Relaxed structures: Nb4Mo

Films of Nb4Mo with (110) faces were cut to different thicknesses. Each has the bulk's composition, and bare surfaces. Indices refer to the conventional cell of the ordered crystal (I4/m). On the cubic axes of the simpler crystal in which Nb and Mo aren't told apart, (110) is of the type {310}. The in-plane lattice was held at the bulk's, and all atoms relaxed.

The (110) surface of Nb4Mo (I4/m), 5.1 Å film, relaxed in r2SCAN:
5
Lattice="5.4409 0.0062 0 -0.9681 3.0918 0 0 0 17.0223" pbc="T T F"
Nb 1.098 0.344 6.709
Nb 2.605 2.513 7.452
Mo -0.484 1.546 8.511
Nb 1.868 0.585 9.57
Nb 3.375 2.754 10.313

The (110) surface of Nb4Mo (I4/m), 5.1 Å film, relaxed in PBEsol:
5
Lattice="5.3858 0 0 -0.9618 3.0716 0 0 0 17.0223" pbc="T T F"
Nb 1.066 0.334 6.714
Nb 2.56 2.488 7.462
Mo -0.481 1.536 8.511
Nb 1.864 0.584 9.561
Nb 3.358 2.738 10.309

The (110) surface of Nb4Mo (I4/m), 15.4 Å film, relaxed in r2SCAN:
15
Lattice="5.4409 0.0062 0 -0.9681 3.0918 0 0 0 27.3017" pbc="T T F"
Nb 0.702 0.22 6.638
Nb 2.337 2.429 7.403
Mo 4.866 1.524 8.468
Nb 1.887 0.591 9.465
Nb 3.428 2.771 10.508
Nb 0.468 1.844 11.622
Nb 3.01 0.942 12.634
Mo 0 0 13.651
Nb 1.463 2.155 14.668
Nb 4.005 1.254 15.68
Nb 1.045 0.327 16.794
Nb 2.585 2.507 17.837
Mo -0.393 1.574 18.833
Nb 2.136 0.669 19.899
Nb 3.771 2.878 20.663

The (110) surface of Nb4Mo (I4/m), 15.4 Å film, relaxed in PBEsol:
15
Lattice="5.3858 0 0 -0.9618 3.0716 0 0 0 27.3017" pbc="T T F"
Nb 0.722 0.226 6.694
Nb 2.332 2.417 7.461
Mo 4.833 1.513 8.519
Nb 1.887 0.591 9.502
Nb 3.404 2.752 10.542
Nb 0.47 1.834 11.632
Nb 2.975 0.932 12.642
Mo 0 0 13.651
Nb 1.449 2.14 14.66
Nb 3.954 1.238 15.67
Nb 1.02 0.319 16.76
Nb 2.537 2.481 17.8
Mo -0.409 1.558 18.783
Nb 2.092 0.655 19.841
Nb 3.702 2.846 20.608

The (110) surface of Nb4Mo (I4/m), 20.6 Å film, relaxed in r2SCAN:
20
Lattice="5.4409 0.0062 0 -0.9681 3.0918 0 0 0 32.4414" pbc="T T F"
Nb 0.713 0.223 6.605
Nb 2.351 2.434 7.369
Mo 4.878 1.528 8.437
Nb 1.899 0.594 9.432
Nb 3.443 2.776 10.472
Nb 0.488 1.85 11.592
Nb 3.026 0.947 12.602
Mo 5.44 0.006 13.619
Nb 1.451 2.152 14.647
Nb 3.978 1.246 15.649
Nb 0.979 0.307 16.793
Nb 2.538 2.492 17.795
Mo -0.483 1.546 18.823
Nb 1.931 0.605 19.84
Nb 3.501 2.794 20.85
Nb 0.546 1.868 21.97
Nb 3.058 0.958 23.009
Mo 0.078 0.025 24.004
Nb 1.638 2.21 25.072
Nb 4.244 1.329 25.836

The (110) surface of Nb4Mo (I4/m), 20.6 Å film, relaxed in PBEsol:
20
Lattice="5.3858 0 0 -0.9618 3.0716 0 0 0 32.4414" pbc="T T F"
Nb 0.732 0.229 6.69
Nb 2.349 2.422 7.45
Mo 4.848 1.518 8.517
Nb 1.902 0.595 9.498
Nb 3.419 2.757 10.536
Nb 0.486 1.839 11.63
Nb 2.986 0.935 12.637
Mo 5.385 0 13.645
Nb 1.442 2.138 14.662
Nb 3.936 1.233 15.665
Nb 0.969 0.303 16.776
Nb 2.501 2.47 17.78
Mo -0.48 1.536 18.796
Nb 1.919 0.601 19.804
Nb 3.457 2.769 20.812
Nb 0.524 1.85 21.905
Nb 3.003 0.94 22.943
Mo 0.057 0.018 23.924
Nb 1.594 2.186 24.991
Nb 4.173 1.307 25.751
